Relaxed structures from a DFT study of interstitial C at the asymmetric 22° grain boundary (10 -9 -1 7)/(5 -11 6 7) in hcp Ru

They can include metastable forms and reference structures, such as a clean host or a free molecule. Learned potentials proposed many of the starting structures, and made any amorphous part.

The clean boundary (Ru270), relaxed in r2SCAN:
270
Lattice="8.3278 0 0 3.4715 14.2352 0 1.4232 -1.9708 31.2815" pbc="T T T"
Ru 4.681 6.59 0.105
Ru 4.902 9.229 0.149
Ru 2.498 8.154 0.325
Ru 2.722 10.798 0.386
Ru 8.652 9.708 0.542
Ru 8.856 12.342 0.572
Ru 6.449 11.281 0.784
Ru 6.651 13.903 0.83
Ru 0.972 1.232 1.042
Ru 4.24 12.847 1.047
Ru 6.912 0.148 1.216
Ru 7.129 2.787 1.26
Ru 4.727 1.708 1.465
Ru 4.9 4.343 1.459
Ru 2.488 3.287 1.694
Ru 2.72 5.931 1.748
Ru 8.645 4.856 1.928
Ru 8.853 7.508 1.958
Ru 6.439 6.407 2.09
Ru 6.674 9.028 2.146
Ru 4.268 7.976 2.383
Ru 4.478 10.62 2.45
Ru 10.39 9.555 2.643
Ru 10.613 12.197 2.703
Ru 8.22 11.056 2.781
Ru 8.445 13.719 2.845
Ru 2.717 1.058 3.101
Ru 6.016 12.667 3.079
Ru 0.332 -0.007 3.368
Ru 8.89 2.614 3.383
Ru 6.634 4.198 3.441
Ru 6.483 1.521 3.523
Ru 4.25 3.1 3.685
Ru 4.501 5.707 3.734
Ru 2.106 4.676 3.992
Ru 2.268 7.334 4.007
Ru 8.156 6.258 4.136
Ru 6.029 7.738 4.342
Ru 8.413 8.885 4.294
Ru 6.237 10.38 4.356
Ru 3.789 9.397 4.665
Ru 4.045 12.03 4.761
Ru 7.841 12.388 4.937
Ru 9.976 10.993 4.997
Ru 4.469 0.84 5.065
Ru 10.216 13.601 5.159
Ru 2.106 -0.182 5.367
Ru 2.288 2.393 5.389
Ru 8.348 4.075 5.455
Ru 6.066 2.937 5.592
Ru 4.011 7.103 5.895
Ru 3.866 4.387 5.955
Ru 8.285 1.383 6.108
Ru 6.216 5.502 6.096
Ru 9.678 6.341 6.219
Ru 10.166 8.909 6.431
Ru 5.681 9.033 6.489
Ru 5.963 11.708 6.561
Ru 7.805 8.038 6.879
Ru 3.518 10.834 7.018
Ru 7.966 13.45 7.083
Ru 1.59 4.067 7.287
Ru 4.088 13.366 7.35
Ru 5.094 1.704 7.434
Ru 8.262 10.805 7.532
Ru 2.584 0.919 7.83
Ru 7.243 3.379 7.806
Ru 3.329 5.826 7.916
Ru 3.849 8.448 8.134
Ru 10.13 12.566 8.143
Ru 7.899 5.842 8.184
Ru 7.348 0.894 8.62
Ru 3.534 3.296 8.556
Ru 5.826 10.184 8.636
Ru 9.761 7.562 8.663
Ru 5.53 5.044 8.875
Ru 6.434 12.688 8.944
Ru 10.393 10.097 9.055
Ru 9.365 2.569 9.244
Ru 6.081 7.611 9.281
Ru 4.971 0.097 9.467
Ru 4.033 11.798 9.576
Ru 9.996 5.131 9.702
Ru 8.032 9.287 9.768
Ru 5.673 2.608 9.882
Ru 1.236 0.095 9.985
Ru 3.684 6.822 10.179
Ru 8.634 11.805 10.193
Ru 7.624 4.275 10.336
Ru 4.292 9.333 10.549
Ru 3.237 1.748 10.577
Ru 8.246 6.818 10.696
Ru 10.617 13.493 10.7
Ru 3.895 4.282 10.961
Ru 6.258 11.03 11.021
Ru 7.815 1.777 11.183
Ru 10.218 8.496 11.205
Ru 3.442 -0.696 11.434
Ru 5.858 5.995 11.409
Ru 10.849 11.026 11.599
Ru 9.802 3.475 11.686
Ru 6.485 8.509 11.816
Ru 5.418 0.978 11.941
Ru 10.451 6.019 12.133
Ru 4.493 12.712 12.115
Ru 6.074 3.517 12.344
Ru 8.444 10.201 12.307
Ru 1.675 0.982 12.549
Ru 4.092 7.717 12.625
Ru 9.107 12.724 12.747
Ru 8.042 5.203 12.826
Ru 3.661 2.689 13.048
Ru 4.727 10.245 13.019
Ru 8.685 7.733 13.221
Ru 7.607 0.181 13.262
Ru 4.319 5.221 13.464
Ru 6.7 11.925 13.508
Ru 8.264 2.712 13.688
Ru 10.649 9.42 13.714
Ru 3.886 0.213 13.934
Ru 6.286 6.913 13.937
Ru 11.298 11.94 14.13
Ru 10.236 4.407 14.192
Ru 5.859 1.906 14.423
Ru 6.928 9.44 14.35
Ru 1.475 -0.606 14.634
Ru 10.878 6.943 14.607
Ru 6.509 4.434 14.837
Ru 8.897 11.131 14.846
Ru 2.134 1.923 15.056
Ru 4.521 8.629 15.092
Ru 6.077 -0.579 15.274
Ru 8.473 6.12 15.318
Ru 5.174 11.156 15.514
Ru 4.105 3.614 15.557
Ru 9.117 8.65 15.724
Ru 8.049 1.109 15.768
Ru 4.749 6.145 15.963
Ru 7.146 12.843 16.007
Ru 8.702 3.635 16.189
Ru 11.088 10.341 16.226
Ru 4.326 1.134 16.435
Ru 6.713 7.83 16.445
Ru 11.747 12.871 16.648
Ru 2.345 5.322 16.675
Ru 6.294 2.825 16.931
Ru 7.364 10.359 16.859
Ru 2.987 7.858 17.09
Ru 1.924 0.324 17.151
Ru 6.937 5.351 17.345
Ru 9.337 12.051 17.348
Ru 2.574 2.845 17.567
Ru 4.958 9.552 17.594
Ru 6.523 0.339 17.773
Ru 8.904 7.044 17.818
Ru 5.616 12.083 18.02
Ru 4.537 4.531 18.061
Ru 9.561 9.575 18.233
Ru 8.496 2.019 18.263
Ru 4.115 -0.46 18.535
Ru 5.18 7.062 18.456
Ru 9.13 4.547 18.656
Ru 11.547 11.283 18.732
Ru 7.149 8.748 18.937
Ru 4.778 2.063 18.974
Ru 2.771 6.245 19.148
Ru 8.729 -0.448 19.166
Ru 7.804 11.286 19.341
Ru 6.737 3.755 19.466
Ru 3.421 8.789 19.595
Ru 2.373 1.238 19.683
Ru 9.78 12.96 19.848
Ru 7.365 6.27 19.872
Ru 3.005 3.768 20.077
Ru 5.407 10.487 20.099
Ru 6.965 1.234 20.261
Ru 9.327 7.983 20.321
Ru 2.606 -1.229 20.581
Ru 4.977 5.446 20.586
Ru 8.931 2.931 20.732
Ru 9.985 10.516 20.705
Ru 5.599 7.99 20.946
Ru 4.588 0.46 21.089
Ru 9.539 5.443 21.103
Ru 11.987 12.17 21.296
Ru 7.549 9.657 21.4
Ru 5.191 2.978 21.514
Ru 3.226 7.134 21.579
Ru 9.189 0.466 21.706
Ru 8.252 12.167 21.814
Ru 7.142 4.654 22.001
Ru 3.858 9.695 22.038
Ru 2.83 2.168 22.227
Ru 6.788 -0.423 22.338
Ru 7.693 7.221 22.407
Ru 7.396 2.081 22.645
Ru 3.462 4.702 22.619
Ru 9.689 8.968 22.726
Ru 5.874 11.37 22.662
Ru 3.092 -0.302 23.138
Ru 9.374 3.817 23.148
Ru 5.324 6.422 23.098
Ru 9.893 6.438 23.366
Ru 5.979 8.886 23.476
Ru 10.639 11.346 23.451
Ru 4.961 1.459 23.75
Ru 8.128 10.56 23.848
Ru 9.135 -1.102 23.932
Ru 11.633 8.197 23.994
Ru 5.257 -1.186 24.199
Ru 9.705 1.43 24.264
Ru 5.417 4.226 24.403
Ru 7.26 0.557 24.721
Ru 7.542 3.232 24.792
Ru 3.057 3.356 24.85
Ru 3.544 5.923 25.063
Ru 7.007 6.763 25.186
Ru 4.938 10.881 25.174
Ru 9.356 7.878 25.326
Ru 9.212 5.162 25.386
Ru 7.157 9.328 25.689
Ru 4.875 8.189 25.827
Ru 10.935 9.871 25.892
Ru 11.117 12.447 25.915
Ru 3.006 -1.336 26.122
Ru 8.753 11.425 26.216
Ru 5.381 -0.123 26.345
Ru 3.246 1.271 26.285
Ru 9.178 0.235 26.521
Ru 9.433 2.868 26.617
Ru 6.985 1.884 26.925
Ru 7.193 4.526 26.94
Ru 4.81 3.38 26.988
Ru 5.067 6.007 27.146
Ru 10.955 4.93 27.275
Ru 11.117 7.589 27.29
Ru 8.722 6.558 27.548
Ru 8.973 9.165 27.597
Ru 6.589 8.066 27.84
Ru 6.739 10.744 27.759
Ru 4.332 9.651 27.899
Ru 12.89 12.271 27.913
Ru 7.207 -0.403 28.202
Ru 10.505 11.207 28.181
Ru 4.778 -1.455 28.436
Ru 5.003 1.209 28.501
Ru 2.609 0.068 28.579
Ru 2.832 2.71 28.638
Ru 8.745 1.644 28.831
Ru 8.955 4.289 28.899
Ru 6.549 3.237 29.135
Ru 6.784 5.857 29.191
Ru 4.369 4.756 29.323
Ru 4.577 7.408 29.354
Ru 10.503 6.333 29.534
Ru 10.734 8.978 29.587
Ru 8.322 7.921 29.823
Ru 8.496 10.556 29.817
Ru 6.093 9.477 30.021
Ru 6.31 12.116 30.066
Ru 8.982 -0.583 30.234
Ru 12.251 11.032 30.24
Ru 6.571 -1.638 30.452
Ru 6.774 0.984 30.497
Ru 4.366 -0.077 30.71
Ru 4.571 2.556 30.74
Ru 10.5 1.466 30.896
Ru 10.725 4.11 30.956
Ru 8.32 3.035 31.132
Ru 8.541 5.674 31.177

The boundary with its guests taken out again (Ru270), relaxed in r2SCAN:
270
Lattice="8.3278 0 0.0078 3.4715 14.2352 -0.0027 1.9965 -2.3115 31.267" pbc="T T T"
Ru 4.692 6.603 0.148
Ru 4.888 9.233 0.126
Ru 2.494 8.166 0.303
Ru 2.697 10.812 0.328
Ru 8.641 9.682 0.442
Ru 8.871 12.31 0.483
Ru 6.433 11.282 0.733
Ru 6.64 13.921 0.831
Ru 4.23 12.847 1.053
Ru 6.944 0.1 1.159
Ru 1.008 1.253 1.176
Ru 7.165 2.799 1.286
Ru 4.725 1.731 1.482
Ru 4.92 4.352 1.518
Ru 2.53 3.298 1.835
Ru 2.742 5.919 1.844
Ru 8.835 7.515 1.895
Ru 8.685 4.849 2.053
Ru 6.451 6.377 2.091
Ru 6.669 9.012 2.062
Ru 4.261 7.992 2.385
Ru 4.433 10.629 2.385
Ru 10.357 9.559 2.561
Ru 8.198 11.013 2.633
Ru 10.591 12.177 2.718
Ru 8.416 13.658 2.698
Ru 5.973 12.69 3.027
Ru 2.785 1.063 3.196
Ru 6.561 1.407 3.29
Ru 0.397 0.005 3.491
Ru 8.928 2.612 3.533
Ru 6.647 4.133 3.604
Ru 4.32 3.079 3.769
Ru 4.519 5.676 3.825
Ru 2.19 7.385 3.954
Ru 8.149 6.432 4.144
Ru 6.072 7.785 4.237
Ru 6.209 10.433 4.239
Ru 2.041 4.675 4.276
Ru 8.435 9.032 4.457
Ru 3.644 9.584 4.621
Ru 8.057 12.231 4.773
Ru 4.156 12.116 4.88
Ru 4.849 0.642 4.971
Ru 2.448 -0.229 5.421
Ru 6.95 2.26 5.481
Ru 10.134 11.276 5.507
Ru 3.959 7.295 5.694
Ru 3.013 2.32 5.775
Ru 7.853 4.659 5.78
Ru 7.212 -0.291 5.995
Ru 5.255 4.083 6.103
Ru 9.752 6.444 6.261
Ru 5.796 9.02 6.287
Ru 6.306 11.615 6.527
Ru 9.095 1.458 6.561
Ru 10.319 8.953 6.569
Ru 6.063 6.444 6.805
Ru 8.294 13.287 7.015
Ru 1.572 3.988 7.081
Ru 3.907 10.684 7.098
Ru 7.986 8.167 7.294
Ru 5.441 1.557 7.358
Ru 4.524 13.232 7.467
Ru 3.589 5.677 7.623
Ru 8.523 10.728 7.721
Ru 7.457 3.206 7.88
Ru 3.043 0.693 7.975
Ru 4.172 8.254 8.09
Ru 8.138 5.724 8.246
Ru 10.492 12.404 8.176
Ru 3.752 3.202 8.402
Ru 7.638 0.697 8.616
Ru 6.149 9.951 8.585
Ru 10.114 7.386 8.707
Ru 5.736 4.882 8.931
Ru 6.768 12.465 8.951
Ru 9.634 2.374 9.124
Ru 10.723 9.924 9.102
Ru 6.379 7.401 9.325
Ru 5.263 -0.087 9.419
Ru 1.986 4.898 9.562
Ru 4.364 11.623 9.618
Ru 5.917 2.43 9.839
Ru 8.338 9.107 9.812
Ru 1.535 -0.082 10.01
Ru 3.962 6.598 10.075
Ru 8.963 11.627 10.224
Ru 7.907 4.105 10.324
Ru 3.509 1.598 10.513
Ru 4.603 9.142 10.537
Ru 8.566 6.632 10.728
Ru 10.923 13.322 10.724
Ru 4.166 4.107 10.935
Ru 6.567 10.833 11.023
Ru 8.117 1.613 11.154
Ru 10.529 8.325 11.224
Ru 6.146 5.81 11.429
Ru 7.211 13.366 11.415
Ru 1.764 3.311 11.65
Ru 11.163 10.854 11.625
Ru 5.713 0.809 11.907
Ru 6.799 8.339 11.851
Ru 2.421 5.838 12.081
Ru 4.802 12.537 12.119
Ru 6.369 3.337 12.326
Ru 8.766 10.033 12.339
Ru 1.984 0.827 12.529
Ru 4.393 7.526 12.592
Ru 8.341 5.027 12.812
Ru 9.41 12.561 12.758
Ru 3.958 2.516 13.027
Ru 5.037 10.058 13.011
Ru 7.908 0.015 13.249
Ru 8.99 7.554 13.225
Ru 4.614 5.044 13.445
Ru 7.006 11.749 13.499
Ru 8.56 2.542 13.674
Ru 10.958 9.24 13.715
Ru 4.183 0.041 13.914
Ru 6.583 6.734 13.941
Ru 11.606 11.769 14.133
Ru 2.204 4.229 14.16
Ru 6.154 1.729 14.403
Ru 7.232 9.263 14.359
Ru 1.776 -0.779 14.626
Ru 2.856 6.759 14.583
Ru 6.806 4.255 14.818
Ru 9.202 10.953 14.849
Ru 2.427 1.748 15.039
Ru 4.825 8.448 15.089
Ru 6.379 -0.756 15.266
Ru 8.777 5.946 15.312
Ru 4.396 3.436 15.532
Ru 5.476 10.979 15.51
Ru 9.429 8.474 15.732
Ru 8.349 0.931 15.755
Ru 5.048 5.965 15.952
Ru 7.447 12.667 15.998
Ru 9 3.463 16.175
Ru 11.398 10.162 16.225
Ru 4.624 0.958 16.416
Ru 7.019 7.655 16.446
Ru 12.049 12.69 16.638
Ru 2.642 5.151 16.673
Ru 6.593 2.647 16.905
Ru 7.671 10.181 16.861
Ru 2.219 0.142 17.131
Ru 3.293 7.681 17.096
Ru 7.242 5.176 17.323
Ru 9.642 11.869 17.35
Ru 2.867 2.67 17.549
Ru 5.265 9.368 17.59
Ru 6.819 0.162 17.765
Ru 9.211 6.867 17.819
Ru 4.835 4.357 18.039
Ru 5.917 11.895 18.015
Ru 9.868 9.395 18.237
Ru 8.789 1.852 18.253
Ru 4.415 -0.65 18.506
Ru 5.484 6.884 18.452
Ru 9.432 4.385 18.672
Ru 11.841 11.084 18.735
Ru 5.06 1.878 18.925
Ru 7.456 8.573 18.939
Ru 9.023 -0.627 19.145
Ru 3.077 6.073 19.175
Ru 7.026 3.572 19.413
Ru 8.112 11.102 19.357
Ru 2.662 1.057 19.639
Ru 3.733 8.6 19.607
Ru 6.614 -1.455 19.849
Ru 7.679 6.101 19.836
Ru 3.296 3.585 20.04
Ru 5.708 10.297 20.11
Ru 7.258 1.077 20.242
Ru 9.659 7.804 20.329
Ru 2.902 -1.412 20.54
Ru 5.259 5.279 20.536
Ru 9.222 2.769 20.727
Ru 10.316 10.312 20.751
Ru 5.918 7.805 20.94
Ru 4.862 0.284 21.04
Ru 9.863 5.312 21.189
Ru 12.29 11.992 21.254
Ru 7.908 9.48 21.425
Ru 5.487 2.803 21.452
Ru 9.462 0.287 21.646
Ru 3.512 7.013 21.694
Ru 8.562 11.997 21.845
Ru 7.446 4.509 21.939
Ru 4.192 9.537 22.14
Ru 3.102 1.986 22.163
Ru 7.057 -0.555 22.313
Ru 8.089 7.028 22.333
Ru 3.711 4.524 22.557
Ru 6.187 11.213 22.648
Ru 7.677 1.959 22.679
Ru 10.073 8.709 22.862
Ru 5.687 6.187 23.018
Ru 3.333 -0.493 23.088
Ru 9.653 3.657 23.174
Ru 10.782 11.218 23.289
Ru 6.369 8.704 23.384
Ru 5.302 1.183 23.543
Ru 10.236 6.233 23.642
Ru 9.301 -1.321 23.797
Ru 8.384 10.354 23.906
Ru 5.839 3.744 23.97
Ru 5.531 -1.376 24.249
Ru 9.918 1.226 24.167
Ru 3.926 7.923 24.175
Ru 7.762 5.467 24.459
Ru 7.52 0.296 24.737
Ru 3.506 2.957 24.695
Ru 4.73 10.453 24.704
Ru 8.029 2.891 24.977
Ru 4.073 5.467 25.004
Ru 8.57 7.828 25.161
Ru 6.613 12.202 25.269
Ru 5.972 7.252 25.485
Ru 10.812 9.591 25.489
Ru 9.866 4.616 25.57
Ru 3.691 0.634 25.757
Ru 6.875 9.651 25.783
Ru 11.378 12.139 25.843
Ru 8.976 11.268 26.293
Ru 9.669 -0.205 26.384
Ru 5.769 -0.32 26.492
Ru 10.181 2.327 26.643
Ru 5.39 2.878 26.807
Ru 7.616 1.478 27.025
Ru 7.754 4.125 27.027
Ru 11.784 7.235 26.988
Ru 5.676 5.479 27.12
Ru 11.635 4.526 27.31
Ru 9.306 6.234 27.439
Ru 9.506 8.832 27.495
Ru 7.178 7.777 27.66
Ru 4.897 9.299 27.731
Ru 13.428 11.906 27.773
Ru 7.265 10.504 27.974
Ru 11.041 10.848 28.068
Ru 7.853 -0.779 28.237
Ru 3.234 -0.267 28.546
Ru 5.409 -1.747 28.566
Ru 5.627 0.897 28.631
Ru 3.468 2.352 28.703
Ru 9.392 1.281 28.879
Ru 9.564 3.918 28.879
Ru 7.156 2.898 29.203
Ru 7.374 5.533 29.173
Ru 5.141 7.062 29.211
Ru 4.99 4.396 29.37
Ru 11.083 5.992 29.42
Ru 11.295 8.613 29.429
Ru 8.905 7.559 29.746
Ru 9.1 10.18 29.782
Ru 6.66 9.112 29.978
Ru 12.817 10.657 30.088
Ru 6.881 11.81 30.106
Ru 9.595 -0.937 30.211
Ru 7.185 -2.01 30.433
Ru 7.392 0.628 30.531
Ru 4.954 -0.399 30.781
Ru 5.184 2.228 30.822
Ru 2.8 1.098 30.929
Ru 11.332 3.745 30.961
Ru 8.937 2.678 31.138
Ru 9.133 5.307 31.116
